Relaxed surfaces of TaMoC (C2/m)

Miller indices refer to the conventional cell with roughly a = 10.9 Å, b = 3.1 Å, c = 5.4 Å, beta = 118.5°. A slab's termination, or an adsorbate's site, needn't be the most stable one. Unless it was free, the lattice is the bulk crystal's, which may come from another functional.

A (100) slab (6 C, 6 Mo and 6 Ta atoms), relaxed in r2SCAN:
18
Lattice="3.084 0 0 0 5.364 0 0 0 26.9441" pbc="T T F"
Ta 0 0.948 7.496
Mo 1.542 3.632 7.614
C 1.542 0.086 8.688
C 0 2.699 8.695
Mo 0 4.509 9.826
Ta 1.542 1.826 9.955
Ta 1.542 3.725 12.223
Mo 0 1.02 12.328
C 1.542 0.102 13.483
C 0 2.828 13.461
Mo 1.542 1.91 14.616
Ta 0 4.569 14.721
Ta 0 1.104 16.989
Mo 1.542 3.785 17.118
C 1.542 0.231 18.249
C 0 2.843 18.256
Mo 0 4.662 19.33
Ta 1.542 1.982 19.448

A (100) slab with C2Mo2 beyond the crystal's formula (12 C, 12 Mo and 10 Ta atoms), relaxed in r2SCAN:
34
Lattice="6.1679 0 0 3.084 5.364 0 0 0 26.9441" pbc="T T F"
Ta 3.081 4.459 7.552
Mo 1.475 1.708 7.674
Mo 4.688 1.704 7.675
C 3.082 2.65 8.68
C 6.165 2.612 8.68
C 4.614 5.297 8.653
C 7.714 5.295 8.652
Mo 3.083 0.819 9.792
Ta 4.657 3.552 9.887
Ta 7.673 3.552 9.885
Mo 6.163 0.829 9.962
Ta 1.544 1.639 12.223
Ta 4.624 1.644 12.225
Mo 3.083 4.34 12.343
Mo 6.169 4.344 12.336
C 3.081 2.535 13.464
C 6.17 2.542 13.463
C 4.629 5.263 13.48
C 7.708 5.256 13.481
Mo 4.626 3.458 14.601
Mo 7.709 3.455 14.608
Ta 3.082 0.795 14.722
Ta 6.17 0.79 14.719
Mo 4.631 1.606 16.982
Ta 3.053 4.246 17.057
Ta 6.205 4.246 17.059
Mo 1.543 1.615 17.152
C 3.096 2.501 18.291
C 6.163 2.504 18.292
C 4.627 5.149 18.264
C 7.713 5.186 18.264
Mo 3.151 0.726 19.27
Mo 6.106 0.73 19.27
Ta 4.629 3.34 19.392
